Relaxed structures: amorphous Si95Al5 oxynitride with 33% N

A learned potential made each cell by melting and quenching, and DFT then relaxed it at 0 K.

A cell of the glass, with its volume free (Al2N20O41Si34), relaxed in r2SCAN+rVV10:
97
Lattice="11.298 0 0 0 11.298 0 0 0 11.298" pbc="T T T"
Si 6.211 0.263 0.117
O 2.406 2.894 0.13
N 3.283 5.508 0.092
O 7.183 10.286 0.082
Si 10.491 5.68 0.194
O 9.739 9.194 0.171
O 4.648 0.044 0.365
N 10.254 4.042 0.518
Si 2.095 6.594 0.567
O 9.334 0.293 0.728
O 4.896 3.346 0.773
Si 3.369 3.979 0.842
O 0.673 5.941 0.848
N 9.477 6.776 0.955
Al 8.461 1.719 1.08
N 6.666 1.39 1.295
O 2.64 10.121 1.349
Si 10.195 8.291 1.386
O 0.404 8.814 1.731
Si 5.331 2.203 1.871
O 2.607 7.432 1.88
Si 1.947 8.88 2.036
Si 9.932 3.87 2.291
O 9.011 2.586 2.429
O 2.954 4.225 2.374
Si 8.683 6.684 2.498
O 9.071 5.159 2.916
O 7.135 7.117 2.882
N 9.569 8.127 2.938
N 4.383 2.005 3.15
O 11.229 3.735 3.278
N 4.879 8.804 3.342
Si 3.52 3.352 3.655
O 2.099 9.168 3.751
Si 6.418 8.283 3.854
Si 9.279 9.096 4.262
Si 3.712 8.93 4.419
N 7.618 9.475 4.389
O 0.291 1.401 4.479
O 4.537 4.33 4.483
N 10.58 10.238 4.506
Si 0.584 3.008 4.584
O 2.184 3.17 4.567
Si 0.701 9.402 4.866
N 6.257 7.727 5.517
Si 11.236 0.265 5.557
N 9.261 8.02 5.627
Si 4.768 4.565 6.047
N 0.75 8.103 5.968
Si 7.655 8.642 5.958
N 1.359 10.568 5.993
N 11.252 3.439 6.122
N 3.568 8.672 6.078
O 6.341 4.525 6.439
O 4.212 6.057 6.399
Si 4.946 7.497 6.581
O 10.302 0.971 6.726
Si 10.54 7.563 6.673
O 8.559 3.148 6.831
O 3.885 3.437 6.846
Si 1.985 9.11 6.781
Si 10.082 2.593 7.07
N 10.685 5.948 7.245
O 7.72 9.49 7.332
Si 7.528 4.257 7.506
Si 0.204 4.499 7.465
O 1.756 4.68 7.885
O 5.606 7.678 8.005
Si 2.99 3.656 8.173
N 9.888 8.051 8.22
N 8.043 5.689 8.295
O 1.957 8.962 8.362
O 6.761 3.28 8.622
N 10.558 3.42 8.568
Si 9.618 6.349 8.558
Si 8.595 9.08 8.672
O 2.343 2.32 8.845
O 3.463 6.929 9.141
Al 6.741 6.869 9.075
O 4.032 4.331 9.197
O 8.949 10.488 9.444
Si 2.727 8.269 9.601
Si 7.289 2.266 9.685
O 7.743 8.143 9.663
O 6.309 1.045 9.94
O 10.428 5.898 9.901
Si 4.214 5.732 9.975
O 5.751 6.027 10.215
Si 1.779 1.9 10.324
Si 10.259 3.028 10.301
O 3.648 9.426 10.258
O 0.174 1.94 10.506
N 8.668 2.391 10.523
O 2.255 0.373 10.57
O 1.732 7.773 10.773
Si 8.813 10.429 11.077
Si 3.272 10.644 11.252

A cell of the glass, with its volume free (Al2N20O41Si34), relaxed in r2SCAN+rVV10:
97
Lattice="10.7024 0 0 0 10.7024 0 0 0 10.7024" pbc="T T T"
O 3.217 1.473 0.122
N 10.443 7.172 0.05
O 0.21 9.685 0.133
Si 0.21 0.589 0.182
O 7.304 2.861 0.45
O 8.753 5.069 0.476
N 2.591 8.484 0.528
Si 1.391 7.249 0.602
N 4.825 3.756 1.032
Si 8.3 1.795 1.168
N 1.213 3.633 1.191
Si 9.468 6.337 1.189
Al 3.103 3.033 1.281
Si 6.909 7.375 1.308
O 5.274 0.603 1.446
O 1.049 0.77 1.575
O 6.486 8.92 1.552
O 9.407 2.698 1.975
O 6.008 6.149 1.957
O 8.416 7.233 1.997
O 7.616 0.678 2.216
Si 5.599 4.579 2.327
N 1.218 7.523 2.309
Si 2.724 8.39 2.29
Si 6.301 10.375 2.292
Si 10.673 3.599 2.365
O 10.358 5.443 2.379
N 3.108 1.989 2.74
Si 2.112 0.629 2.855
O 6.992 3.982 3.019
N 3.005 9.829 3.144
N 3.879 7.501 3.276
Si 0.766 6.319 3.375
N 4.363 4.38 3.503
O 2.077 5.452 3.654
O 5.654 9.876 3.725
Si 3.648 5.874 3.898
Si 4.007 2.616 4.008
O 0.102 3.477 3.994
Si 4.307 9.003 4.132
O 1.122 0.67 4.15
O 5.601 2.177 4.206
Si 6.92 3.13 4.418
O 0.067 6.613 4.786
N 8.393 2.503 5.116
N 3.175 1.952 5.366
Si 10.045 3.004 5.415
O 4.048 6.024 5.445
Si 1.683 1.139 5.605
O 6.655 4.095 5.78
O 4.387 8.668 5.765
Si 0.863 6.578 6.221
O 1.682 7.969 6.298
N 0.43 2.078 6.359
O 1.777 5.228 6.374
Si 7.932 3.435 6.575
N 9.503 4.131 6.646
Si 3.389 5.249 6.719
O 5.627 1.373 6.949
Al 4.113 2.206 6.885
N 1.411 10.615 6.859
O 4.063 3.911 7.164
Si 4.314 7.884 7.25
O 10.551 6.477 7.452
Si 1.766 9.096 7.503
Si 0.341 0.982 7.72
O 3.601 6.453 7.758
O 5.789 7.501 7.921
O 9.541 0.469 7.992
O 7.563 2.733 8
Si 9.973 5.064 7.98
O 3.181 1.48 8.132
Si 6.431 1.57 8.292
N 3.285 8.864 8.264
O 8.556 5.48 8.595
O 0.629 8.677 8.589
O 7.13 0.232 8.876
O 0.175 4.456 9.207
Si 8.654 0.033 9.284
N 0.898 1.282 9.413
Si 2.446 1.95 9.413
Si 5.772 6.679 9.375
O 8.832 9.12 9.434
N 5.444 2.004 9.632
N 6.187 4.912 9.597
O 2.553 3.562 9.716
Si 10.295 8.601 9.82
Si 3.702 8.696 9.93
Si 7.759 5.508 9.962
O 4.623 10.017 10.103
O 4.545 7.319 10.186
N 7.169 7.078 10.341
Si 1.322 4.425 10.36
Si 5.884 3.439 10.462
Si 4.745 0.806 10.647
N 9.199 0.916 10.696
O 1.984 5.881 10.673

A cell of the glass, with its volume free (AlN21O42Si36), relaxed in r2SCAN+rVV10:
100
Lattice="10.7753 0 0 0 10.7753 0 0 0 10.7753" pbc="T T T"
Si 10.463 1.274 0.195
O 5.718 3.556 0.165
Si 0.07 4.336 0.163
O 9.571 5.39 0.168
N 7.775 7.536 0.171
Si 1.354 6.961 0.289
Si 7.12 9.138 0.373
N 2.841 9.93 0.548
O 6.789 1.283 0.771
O 5.499 6.043 0.966
O 8.318 9.97 1.045
O 1.135 1.216 1.147
N 3.325 4.302 1.11
Si 3.866 8.589 1.087
Si 5.033 4.504 1.269
N 5.574 9.223 1.299
N 9.453 1.535 1.59
Si 2.018 0.036 1.677
Si 8.028 0.675 1.679
O 0.569 3.905 1.803
O 1.062 6.938 1.888
O 4.568 0.897 2.414
Si 2.24 4.009 2.426
O 3.426 8.211 2.591
Si 5.622 10.403 2.609
O 5.594 4.153 2.705
Al 9.9 2.899 2.796
O 8.363 3.761 2.936
N 7.177 0.232 3.106
O 2.655 2.576 3.055
N 2.344 10.597 3.312
Si 3.398 1.243 3.548
Si 1.304 6.625 3.458
Si 6.915 3.862 3.615
N 2.381 5.241 3.612
O 4.816 9.662 3.916
Si 2.981 9.032 4.019
O 10.687 6.141 4.14
O 6.432 2.46 4.264
O 10.773 2.614 4.269
O 1.78 7.936 4.313
Si 7.246 1.117 4.617
O 6.789 4.994 4.767
N 4.06 1.19 5.092
O 8.648 1.672 5.186
Si 2.851 4.976 5.281
Si 4.754 10.423 5.436
N 6.398 0.01 5.631
Si 9.964 2.637 5.706
O 2.937 3.417 5.667
O 4.327 5.619 5.68
Si 10.729 5.61 5.691
O 9.748 4.335 5.83
N 3.421 9.343 5.834
Si 5.789 4.92 6.031
O 1.546 5.47 6.092
N 8.279 8.413 6.055
Si 4.104 2.465 6.217
O 5.411 3.397 6.465
Si 7.32 9.647 6.543
O 10.375 6.804 6.714
N 10.451 2.155 7.212
O 6.736 5.497 7.23
Si 9.24 7.812 7.205
O 6.007 8.939 7.264
O 8.016 0.023 7.487
Si 2.975 8.901 7.475
O 3.86 1.751 7.632
O 3.281 7.324 7.839
O 9.694 8.928 8.303
Si 7.798 5.178 8.395
O 8.683 3.86 8.452
Si 9.771 2.603 8.618
O 8.775 6.584 8.61
N 1.607 9.255 8.561
N 4.021 9.753 8.656
Si 5.603 9.131 8.8
Si 7.623 0.544 8.926
O 6.575 1.807 9.001
Si 3.284 1.91 9.111
O 2.603 3.321 9.317
Si 3.857 6.975 9.323
Si 0.102 9.188 9.348
O 2.111 0.871 9.383
O 3.959 5.37 9.421
O 8.977 1.296 9.501
N 5.427 7.602 9.576
Si 2.658 10.151 9.599
N 6.828 9.951 9.659
O 6.981 5.279 9.767
N 10.64 2.854 10.149
O 4.372 1.519 10.258
Si 2.821 4.577 10.262
Si 9.258 6.886 10.313
O 10.707 10.502 10.323
N 1.326 5.362 10.405
N 10.745 7.768 10.364
Si 5.889 2.049 10.456
Si 6.419 6.572 10.519
N 3.01 7.474 10.758

A cell of the glass, with its volume free (Al2N20O41Si34), relaxed in r2SCAN+rVV10:
97
Lattice="10.7738 0 0 0 10.7738 0 0 0 10.7738" pbc="T T T"
Si 3.715 3.124 0.084
Si 4.28 0.433 0.419
N 10.153 2.121 0.406
Si 2.298 7.815 0.35
O 7.549 8.412 0.359
N 3.771 7.198 0.511
N 8.207 0.469 0.645
O 5.647 5.234 0.611
Si 9.947 0.434 0.719
O 5.55 10.236 0.668
O 7.832 3.711 0.777
O 3.238 4.455 0.825
N 4.746 2.022 1.018
Si 7.111 10.047 0.962
O 2.84 0.072 1.09
Si 4.179 5.785 1.131
N 10.51 4.953 1.317
Si 6.949 4.828 1.429
Si 0.014 3.164 1.621
Si 0.117 9.032 1.563
O 1.614 8.454 1.736
N 7.776 6.234 1.93
Si 7.996 7.931 1.983
Si 1.683 0.717 2.107
N 9.72 7.821 2.111
N 0.143 10.715 2.109
N 1.532 2.481 2.23
Si 9.529 6.067 2.271
Si 5.385 2.29 2.579
N 7.278 9.37 2.563
O 6.257 3.868 2.765
O 4.359 5.742 2.787
O 9.848 3.091 2.971
O 6.302 1.072 3.146
N 2.509 0.674 3.602
N 4.172 3.012 3.578
Si 2.526 2.397 3.703
Si 4.934 4.554 3.676
O 9.284 5.593 3.794
Si 7.232 10.6 3.815
Si 9.992 4.189 4.134
O 0.742 4.802 4.208
O 8.677 0.258 4.317
O 3.499 9.268 4.676
O 0.637 9.7 4.768
Si 2.128 10.277 4.756
O 5.455 5.198 5.07
N 6.341 10.006 5.214
N 2.059 2.92 5.266
O 9.26 3.567 5.38
O 2.937 5.676 5.356
Al 9.995 10.578 5.441
Si 1.72 4.585 5.465
Si 4.742 9.701 5.565
O 2.331 0.305 6.137
Si 4.319 5.506 6.209
N 10.686 1.412 6.402
N 8.985 9.312 6.429
Si 1.623 1.737 6.465
Si 9.435 2.555 6.634
Si 7.316 9.553 6.72
O 8.037 1.741 6.787
O 0.953 4.84 6.844
O 4.069 4.18 7.001
O 6.626 8.081 6.953
O 4.287 9.809 7.067
O 4.657 6.62 7.313
O 5.468 2.086 7.418
O 9.8 6.541 7.423
Si 9.662 8.207 7.57
N 2.626 2.165 7.818
O 9.532 3.722 7.787
Si 10.457 5.065 7.806
Si 6.913 1.51 7.939
Si 4.171 2.915 7.929
N 6.643 10.578 7.993
O 0.315 8.76 8.096
Si 5.767 7.421 8.17
Si 5.038 10.113 8.505
O 8.598 8.44 8.795
O 1.179 0.3 9.015
O 5.165 8.603 9.091
Si 2.507 1.174 9.173
O 6.776 6.609 9.167
O 7.396 2.174 9.292
O 0.28 4.929 9.301
O 4.453 3.42 9.445
Si 0.8 9.545 9.44
N 4.055 0.369 9.474
Si 8.028 7.393 9.838
O 2.211 8.918 9.915
O 9.175 6.401 10.321
O 2.43 2.205 10.441
Si 10.683 5.771 10.599
O 0.981 6.926 10.673
N 10.454 9.664 10.726
Al 8.303 2.255 10.75

A cell of the glass, with its volume free (Al2N20O41Si34), relaxed in r2SCAN+rVV10:
97
Lattice="10.7317 0 0 0 10.7317 0 0 0 10.7317" pbc="T T T"
O 9.48 5.75 0.145
N 1.399 6.211 0.061
O 6.602 4.789 0.21
N 4.223 6.724 0.176
N 8.003 10.136 0.191
O 0.172 3.146 0.335
N 6.674 1.922 0.384
N 1.868 0.978 0.471
Si 5.85 6.188 0.474
N 6.822 7.567 0.461
O 9.673 1.135 1.231
Si 10.125 2.611 1.638
Si 9.326 5.321 1.734
Si 8.669 10.665 1.658
O 5.262 0.106 1.846
Si 1.22 6.413 1.755
O 8.933 3.719 1.879
Si 4.05 6.879 1.888
Si 2.002 0.796 2.038
Si 6.277 1.455 1.991
N 5.545 6.047 2.238
O 0.761 7.889 2.236
O 0.118 5.377 2.297
O 2.706 6.072 2.271
Al 7.049 7.321 2.331
O 9.476 9.516 2.445
O 7.617 0.735 2.626
O 8.408 6.304 2.565
N 3.959 8.389 2.756
O 1.257 10.374 2.842
O 0.372 2.407 2.955
O 6.654 8.832 3.048
Si 0.207 9.168 3.036
Si 5.253 9.624 2.954
O 3.046 1.446 3.051
N 5.531 2.563 3.054
Al 5.433 4.5 3.498
Si 4.433 1.532 3.933
O 1.395 4.398 4.319
O 3.936 4.873 4.266
Si 3.594 7.738 4.327
Si 0.403 3.181 4.421
N 4.883 10.564 4.394
O 0.079 9.065 4.638
O 9.582 3.68 4.658
O 6.531 5.136 4.7
N 2.288 6.995 4.853
Si 2.563 5.336 4.958
O 4.992 7.991 5.103
O 4.117 2.338 5.302
O 0.739 2.265 5.723
Si 5.102 9.5 5.767
Si 9.055 3.991 6.139
Si 10.482 9.394 6.172
Si 6.45 5.231 6.291
O 10.059 0.207 6.445
O 2.506 0.742 6.521
O 2.468 4.921 6.537
O 9.767 5.424 6.551
N 9.234 8.238 6.577
N 7.499 3.93 6.747
N 6.554 9.504 6.688
Si 3.78 1.753 6.758
O 7.117 6.678 6.772
O 3.832 9.293 6.791
Si 10.704 1.589 7.026
O 5.031 5.111 7.04
O 9.475 2.703 7.109
O 5.044 0.825 7.178
Si 9.882 6.837 7.225
Si 7.556 8.197 7.15
N 1.096 9.122 7.207
Si 2.54 10.061 7.334
Si 3.614 4.557 7.59
O 3.559 2.941 7.801
Si 6.247 10.719 7.892
Si 7.638 2.817 8.095
N 7.464 1.089 8.367
N 0.381 1.61 8.739
N 10.632 7.053 8.683
O 7.754 8.209 8.766
Si 0.951 8.454 8.802
O 6.244 3.335 8.883
O 0.168 4.449 8.947
O 2.62 10.623 8.854
O 3.25 5.255 8.985
O 2.447 7.847 9.082
Si 10.334 3.014 9.536
N 8.607 3.199 9.527
N 6.008 10.071 9.462
Si 1.331 0.411 9.755
O 0.494 9.657 9.806
Si 0.032 5.784 9.87
Si 2.872 6.505 9.916
Si 7.089 0.599 10.052
Si 7.102 8.852 10.145
Si 7.051 3.389 10.301

A cell of the glass, with its volume free (Al2N20O41Si34), relaxed in r2SCAN+rVV10:
97
Lattice="10.7343 0 0 0 10.7343 0 0 0 10.7343" pbc="T T T"
O 1.066 7.693 0.095
Si 7.549 10.582 0.062
Si 9.291 2.284 0.39
N 4.83 3.194 0.454
N 2.078 4.391 0.455
O 8.747 0.769 0.745
N 6.866 9.234 0.725
Si 2.469 0.595 1.441
N 2.244 9.628 1.412
O 9.714 2.946 1.817
O 1.081 1.368 1.852
Si 7.276 8.338 1.943
Si 2.125 4.751 2.06
Si 4.47 2.931 2.158
N 3.62 1.433 2.397
O 6.563 6.978 2.431
O 2.465 6.434 2.527
Si 0.266 2.483 2.662
N 3.706 4.369 2.719
Al 2.017 8.305 2.663
O 8.548 8.629 2.83
O 0.36 8.068 2.903
N 1.059 3.939 3.156
N 5.623 2.399 3.393
O 5.179 10.188 3.49
Si 4.617 1.004 3.706
Si 3.447 5.715 3.735
Si 9.775 8.076 3.728
Si 6.293 6.371 3.92
O 10.6 1.732 4.032
O 6.68 4.827 4.044
O 2.974 8.701 4.076
O 4.707 6.521 4.219
O 8.27 2.858 4.287
O 9.407 6.582 4.265
Si 6.714 3.24 4.391
Si 4.158 9.59 4.661
Si 9.291 1.806 4.941
Si 1.226 4.223 4.867
O 2.316 5.474 4.869
O 6.959 7.36 4.994
O 9.861 9.003 5.032
O 8.537 0.417 5.108
N 3.823 0.499 5.22
N 10.429 4.541 5.657
O 1.875 3.056 5.81
Si 9.827 6.122 5.757
O 5.041 8.854 5.78
O 6.328 2.839 5.925
Si 9.03 9.925 6.039
O 0.431 7.008 6.158
Si 6.474 8.318 6.214
O 9.847 2.076 6.442
O 7.606 9.378 6.531
O 8.495 6.13 6.74
Si 3.516 0.821 6.882
Si 10.083 3.549 7.013
N 5.603 5.102 7.128
Si 1.704 7.364 7.122
N 1.922 9.068 7.148
O 4.076 2.416 7.188
Si 5.542 3.344 7.238
O 3.001 4.749 7.217
Si 2.281 3.294 7.441
N 3.495 7.256 7.433
N 10.032 10.093 7.401
N 1.916 1.043 7.611
Si 7.059 6.028 7.595
O 6.382 7.498 7.611
Si 0.963 10.337 7.691
O 4.224 10.326 7.739
Si 4.113 5.721 7.859
O 0.653 3.787 7.956
O 8.82 3.781 7.958
Si 3.421 8.906 8.03
O 1.209 6.63 8.474
N 6.265 3.023 8.718
Si 9.758 9.515 9.019
Si 7.725 3.924 9.123
O 7.44 5.531 9.094
N 2.444 3.153 9.201
O 9.748 7.879 9.282
O 8.344 10.131 9.43
Al 1.482 1.42 9.547
O 4.16 5.288 9.465
N 0.657 10.113 9.505
O 3.13 8.883 9.626
Si 0.224 6.845 9.718
Si 0.861 3.912 9.899
N 10.706 2.446 10.126
O 10.607 5.289 10.077
Si 3.528 3.999 10.271
Si 6.206 2.471 10.351
O 6.294 0.879 10.537
O 2.718 0.889 10.616
N 7.861 3.129 10.602
Si 1.815 9.162 10.559
